Relaxed crystal structures

ZrNb2C (Cmmm), relaxed in r2SCAN:
{"group": "Cmmm", "cell": {"a": 4.794, "b": 8.799, "c": 3.105}, "sites": [["Zr", "2a", 0, 0, 0], ["Nb", "4j", 0, 0.3296, 0.5], ["C", "2b", 0.5, 0, 0]]}

HfTa2C (Cmmm), relaxed in r2SCAN:
{"group": "Cmmm", "cell": {"a": 4.796, "b": 8.669, "c": 3.083}, "sites": [["Hf", "2a", 0, 0, 0], ["Ta", "4j", 0, 0.3289, 0.5], ["C", "2b", 0.5, 0, 0]]}

TiNb2C (Cmmm), relaxed in r2SCAN:
{"group": "Cmmm", "cell": {"a": 4.544, "b": 8.76, "c": 3.039}, "sites": [["Ti", "2a", 0, 0, 0], ["Nb", "4j", 0, 0.3296, 0.5], ["C", "2b", 0.5, 0, 0]]}

TiV2C (Cmmm), relaxed in r2SCAN:
{"group": "Cmmm", "cell": {"a": 4.349, "b": 7.98, "c": 2.847}, "sites": [["Ti", "2a", 0, 0, 0], ["V", "4j", 0, 0.3261, 0.5], ["C", "2b", 0.5, 0, 0]]}

TiTa2C (Cmmm), relaxed in r2SCAN:
{"group": "Cmmm", "cell": {"a": 4.629, "b": 8.652, "c": 3.015}, "sites": [["Ti", "2a", 0, 0, 0], ["Ta", "4j", 0, 0.3293, 0.5], ["C", "2b", 0.5, 0, 0]]}

HfNb2C (Cmmm), relaxed in r2SCAN:
{"group": "Cmmm", "cell": {"a": 4.743, "b": 8.758, "c": 3.099}, "sites": [["Hf", "2a", 0, 0, 0], ["Nb", "4j", 0, 0.3289, 0.5], ["C", "2b", 0.5, 0, 0]]}
